Relaxed structures: MgTiO3

In MgTiO3, one Mg atom in 8 was replaced by Na or Cd. All runs used one cell of 40 atoms, in which the atoms and the lattice relaxed.

Na substituting for Mg in MgTiO3 (R3c), 1 in 8, spin-polarized, relaxed in r2SCAN:
{"group": "R3", "cell": {"a": 10.2, "c": 13.746}, "sites": [["Mg", "3a", 0, 0, 0.4989], ["Mg", "9b", 0.0009, 0.5001, 0.5001], ["Mg", "9b", 0.0011, 0.5002, 0.0008], ["Na", "3a", 0, 0, 0.9853], ["O", "9b", 0.0039, 0.3142, 0.9429], ["O", "9b", 0.0064, 0.689, 0.4405], ["O", "9b", 0.0074, 0.1879, 0.4406], ["O", "9b", 0.0096, 0.7999, 0.94], ["O", "9b", 0.0122, 0.8556, 0.608], ["O", "9b", 0.0174, 0.1659, 0.1126], ["O", "9b", 0.1686, 0.1479, 0.2755], ["O", "9b", 0.1723, 0.0225, 0.7762], ["Ti", "3a", 0, 0, 0.2085], ["Ti", "3a", 0, 0, 0.7152], ["Ti", "9b", 0.0018, 0.5008, 0.7151], ["Ti", "9b", 0.005, 0.5044, 0.2142]]}

Na substituting for Mg in MgTiO3 (R3c), 1 in 8, spin-polarized, relaxed in PBEsol:
{"group": "R3", "cell": {"a": 10.203, "c": 13.69}, "sites": [["Mg", "3a", 0, 0, 0.4982], ["Mg", "9b", 0.0004, 0.5, 0.4993], ["Mg", "9b", 0.0011, 0.5002, 0.9997], ["Na", "3a", 0, 0, 0.9834], ["O", "9b", 0.0042, 0.3133, 0.9432], ["O", "9b", 0.0068, 0.6904, 0.4409], ["O", "9b", 0.0073, 0.1887, 0.4409], ["O", "9b", 0.0091, 0.7984, 0.9407], ["O", "9b", 0.0134, 0.8568, 0.6085], ["O", "9b", 0.0192, 0.1663, 0.1129], ["O", "9b", 0.1688, 0.147, 0.2758], ["O", "9b", 0.1722, 0.0232, 0.7767], ["Ti", "3a", 0, 0, 0.2092], ["Ti", "3a", 0, 0, 0.715], ["Ti", "9b", 0.0014, 0.5009, 0.7146], ["Ti", "9b", 0.0046, 0.5043, 0.2139]]}

Cd substituting for Mg in MgTiO3 (R3c), 1 in 8, relaxed in r2SCAN:
{"group": "R3", "cell": {"a": 10.222, "c": 13.766}, "sites": [["Cd", "3a", 0, 0, 0.9844], ["Mg", "3a", 0, 0, 0.5007], ["Mg", "9b", 0.0005, 0.5009, 0.0001], ["Mg", "9b", 0.1665, 0.8316, 0.8338], ["O", "9b", 0.0045, 0.3159, 0.9422], ["O", "9b", 0.0063, 0.6897, 0.4402], ["O", "9b", 0.008, 0.8019, 0.939], ["O", "9b", 0.0085, 0.1877, 0.4413], ["O", "9b", 0.0131, 0.8559, 0.6079], ["O", "9b", 0.0189, 0.1672, 0.1115], ["O", "9b", 0.1704, 0.149, 0.2754], ["O", "9b", 0.1719, 0.0214, 0.7762], ["Ti", "3a", 0, 0, 0.2148], ["Ti", "3a", 0, 0, 0.716], ["Ti", "9b", 0.0062, 0.5026, 0.214], ["Ti", "9b", 0.1676, 0.3359, 0.0489]]}

Cd substituting for Mg in MgTiO3 (R3c), 1 in 8, relaxed in PBEsol:
{"group": "R3", "cell": {"a": 10.216, "c": 13.718}, "sites": [["Cd", "3a", 0, 0, 0.9838], ["Mg", "3a", 0, 0, 0.4999], ["Mg", "9b", 0.0005, 0.501, 0.9993], ["Mg", "9b", 0.1664, 0.8316, 0.833], ["O", "9b", 0.0047, 0.3152, 0.9425], ["O", "9b", 0.0063, 0.6906, 0.4406], ["O", "9b", 0.0079, 0.8017, 0.9395], ["O", "9b", 0.0084, 0.1887, 0.4416], ["O", "9b", 0.0144, 0.8569, 0.6083], ["O", "9b", 0.0199, 0.167, 0.112], ["O", "9b", 0.1706, 0.1481, 0.2758], ["O", "9b", 0.1721, 0.0223, 0.7764], ["Ti", "3a", 0, 0, 0.2145], ["Ti", "3a", 0, 0, 0.7158], ["Ti", "9b", 0.0059, 0.5021, 0.2137], ["Ti", "9b", 0.1675, 0.3356, 0.0486]]}
